Relaxed point defects in TaBO4 (I41/amd)

Each is one defect in a periodic cell, named by the atoms that it adds and removes. Nearby atoms may have rearranged, and its site needn't be the most stable one. Unless it was free, the lattice is the bulk crystal's, which may come from another functional.

One interstitial Au atom (AuB42O168Ta42, charge -1), relaxed in r2SCAN:
253
Lattice="0 12.446 5.4816 12.446 6.223 0 3.1115 3.1115 -13.7041" pbc="T T T"
O 11.328 7.736 -13.438
B 6.306 4.697 -13.055
Ta 9.369 7.79 -13.007
O 3.874 3.688 -12.757
O 6.251 5.785 -12.068
O 11.989 9.849 -12.102
B 3.81 4.789 -11.935
Au 14.398 9.563 -11.798
Ta 6.244 7.792 -11.659
Ta 12.508 7.8 -11.659
O 4.236 7.788 -11.252
O 8.225 7.783 -11.238
O 10.438 7.801 -11.243
O 14.461 13.982 -11.246
O 4.299 4.761 -10.669
O 8.182 10.896 -10.692
O 10.37 10.968 -10.651
O 14.305 11.219 -10.492
Ta 6.297 4.671 -10.255
B 3.127 7.77 -10.286
B 9.351 7.792 -10.284
Ta 6.213 10.892 -10.281
Ta 12.381 10.893 -10.226
O 6.241 6.674 -9.872
O 6.229 8.893 -9.873
O 6.234 12.893 -9.877
O 12.375 12.908 -9.85
O 12.458 15.113 -9.869
O 12.403 8.892 -9.833
O 3.057 2.624 -9.354
O 3.127 12.86 -9.354
O 3.171 6.683 -9.296
O 9.346 6.674 -9.314
O 3.109 8.885 -9.332
O 9.327 8.9 -9.311
O 9.319 12.911 -9.307
O 9.35 15.127 -9.319
Ta 3.052 4.678 -8.908
B 6.23 7.783 -8.912
B 12.418 7.767 -8.91
Ta 3.117 10.867 -8.923
Ta 9.301 10.905 -8.901
B 6.235 13.999 -8.908
B 12.433 14.003 -8.903
O 5.117 4.655 -8.512
O 7.352 4.669 -8.487
O 5.114 10.873 -8.505
O 7.323 10.896 -8.493
O 11.296 10.897 -8.467
O 11.357 17.106 -8.502
O 13.572 17.097 -8.512
O 13.517 10.86 -8.408
O 13.551 7.751 -7.951
O 5.145 13.958 -7.952
O 7.353 14.006 -7.953
O 13.558 13.977 -7.951
O 13.539 19.98 -8.004
O 5.121 7.788 -7.949
O 7.338 7.78 -7.948
O 11.325 7.778 -7.926
O 11.333 14.02 -7.933
B 6.213 4.666 -7.544
Ta 3.115 7.769 -7.542
Ta 9.333 7.786 -7.534
B 6.216 10.888 -7.535
B 12.41 10.88 -7.499
Ta 3.123 13.89 -7.517
Ta 9.34 14.012 -7.533
B 12.469 17.107 -7.533
O 3.154 11.913 -7.16
O 3.106 3.543 -7.14
O 3.106 5.762 -7.135
O 9.344 5.781 -7.126
O 3.116 9.732 -7.13
O 9.321 9.781 -7.117
O 9.322 12.008 -7.118
O 9.36 16.007 -7.125
O 9.359 18.226 -7.128
O 6.218 5.78 -6.585
O 6.224 9.778 -6.577
O 6.228 11.996 -6.573
O 12.412 12 -6.552
O 6.297 16.022 -6.598
O 12.467 15.982 -6.583
O 12.451 18.184 -6.562
O 12.399 9.769 -6.549
B 3.108 4.649 -6.176
Ta 6.225 7.781 -6.172
Ta 12.443 7.775 -6.169
B 3.119 10.838 -6.163
B 9.328 10.894 -6.162
Ta 6.231 14.004 -6.183
Ta 12.45 14.005 -6.161
B 9.369 17.119 -6.171
O 2.003 7.759 -5.756
O 4.226 7.759 -5.761
O 8.221 7.773 -5.753
O 4.24 13.962 -5.75
O 8.227 14.006 -5.756
O 10.442 7.775 -5.749
O 10.449 14.002 -5.748
O 14.487 19.636 -5.642
O 1.996 4.654 -5.217
O 4.223 4.659 -5.22
O 4.233 10.864 -5.206
O 8.219 10.889 -5.2
O 10.437 10.892 -5.197
O 14.468 17.038 -5.19
O 8.257 17.129 -5.203
O 10.464 17.098 -5.201
Ta 6.228 4.674 -4.806
B 3.115 7.764 -4.802
B 9.334 7.775 -4.791
Ta 6.223 10.892 -4.795
Ta 12.441 10.893 -4.79
B 3.12 13.837 -4.793
B 9.337 14.005 -4.795
Ta 12.464 17.129 -4.807
O 6.218 6.668 -4.397
O 6.221 8.889 -4.392
O 12.443 8.889 -4.385
O 6.228 12.894 -4.386
O 12.45 12.893 -4.379
O 6.234 15.119 -4.399
O 12.452 15.116 -4.388
O 12.375 19.103 -4.374
O 3.123 2.669 -3.853
O 3.11 6.656 -3.843
O 9.334 6.661 -3.832
O 3.126 8.868 -3.834
O 9.336 8.886 -3.832
O 3.252 12.838 -3.753
O 9.334 12.893 -3.834
O 9.333 15.117 -3.835
Ta 3.121 4.674 -3.438
B 6.223 7.777 -3.434
B 12.441 7.778 -3.445
Ta 3.119 10.86 -3.409
Ta 9.333 10.889 -3.424
B 6.226 14.009 -3.433
B 12.448 14.011 -3.432
Ta 9.368 17.122 -3.421
O 1.119 4.669 -3.019
O 5.12 4.68 -3.029
O 7.334 4.679 -3.028
O 5.119 10.874 -3.013
O 7.337 10.892 -3.013
O 11.338 10.904 -3.022
O 11.344 17.105 -3.009
O 13.568 17.128 -3.011
O 1.119 1.554 -2.492
O 5.106 7.775 -2.473
O 7.327 7.775 -2.482
O 11.337 7.772 -2.478
O 5.123 14.033 -2.464
O 7.34 14.007 -2.472
O 11.337 14.013 -2.471
O 13.56 14.01 -2.471
B 6.23 4.675 -2.058
Ta 3.109 7.771 -2.059
Ta 9.333 7.77 -2.05
B 6.224 10.889 -2.055
B 12.449 10.901 -2.067
Ta 3.112 13.994 -2.058
Ta 9.337 14.004 -2.061
B 12.456 17.119 -2.056
O 3.168 3.582 -1.682
O 3.12 5.789 -1.651
O 9.353 9.787 -1.659
O 9.342 5.759 -1.628
O 3.109 9.768 -1.636
O 3.112 11.989 -1.62
O 9.344 12.005 -1.646
O 9.344 16.003 -1.645
O 6.234 3.56 -1.106
O 6.234 5.786 -1.098
O 6.216 9.785 -1.097
O 12.442 9.795 -1.114
O 6.221 12.006 -1.101
O 12.452 12.018 -1.11
O 6.229 16.006 -1.098
O 12.458 16.006 -1.097
O 12.445 18.222 -1.09
Ta 12.5 7.781 -0.762
B 3.138 4.674 -0.695
Ta 6.203 7.783 -0.696
B 3.11 10.886 -0.674
B 9.344 10.888 -0.688
Ta 6.229 14.008 -0.695
Ta 12.447 14.02 -0.697
B 9.341 17.115 -0.686
O 2.118 1.71 -0.388
O 1.991 7.778 -0.278
O 4.208 7.788 -0.28
O 10.424 7.788 -0.264
O 8.186 7.885 -0.336
O 1.998 14.002 -0.276
O 4.227 14.006 -0.283
O 8.23 13.998 -0.285
O 10.454 13.997 -0.284
O 2.015 4.674 0.256
O 4.238 4.674 0.27
O 1.997 10.884 0.285
O 4.222 10.883 0.283
O 8.23 10.892 0.269
O 10.46 10.882 0.272
O 8.226 17.118 0.269
O 10.451 17.112 0.273
B 3.101 7.786 0.682
B 9.202 7.818 0.695
Ta 6.226 10.895 0.682
Ta 12.457 10.936 0.667
B 3.115 14 0.672
B 9.342 13.996 0.676
Ta 12.446 17.117 0.692
O 0.157 2.71 1.048
O 6.191 6.691 1.09
O 6.199 8.905 1.091
O 6.233 12.897 1.082
O 12.45 12.901 1.084
O 6.24 15.118 1.085
O 12.45 15.12 1.093
O 12.441 19.113 1.089
O 3.105 6.671 1.637
O 3.095 8.895 1.641
O 3.12 12.89 1.632
O 9.347 12.882 1.632
O 9.344 15.107 1.623
O 9.299 8.918 1.652
B 6.252 14.004 2.04
B 12.449 14.01 2.048
B 6.191 7.801 2.059
Ta 3.111 10.893 2.061
Ta 9.335 10.88 2.064
Ta 9.332 17.111 2.054
O 1.107 10.916 2.473
O 5.112 10.906 2.465
O 7.329 10.906 2.458
O 11.33 17.11 2.466
O 1.114 7.767 3
O 5.147 14.007 3
O 7.359 13.996 2.998
O 11.338 13.996 2.995
B 6.223 10.904 3.428
Ta 3.177 14.017 3.394
Ta 9.35 13.991 3.41
B 12.435 17.113 3.439
O 3.119 12.011 3.837
O 9.284 15.975 3.787
O 12.414 18.22 4.408
Ta 6.27 14.013 4.791
B 9.331 17.039 4.796
O 4.294 14.008 5.189
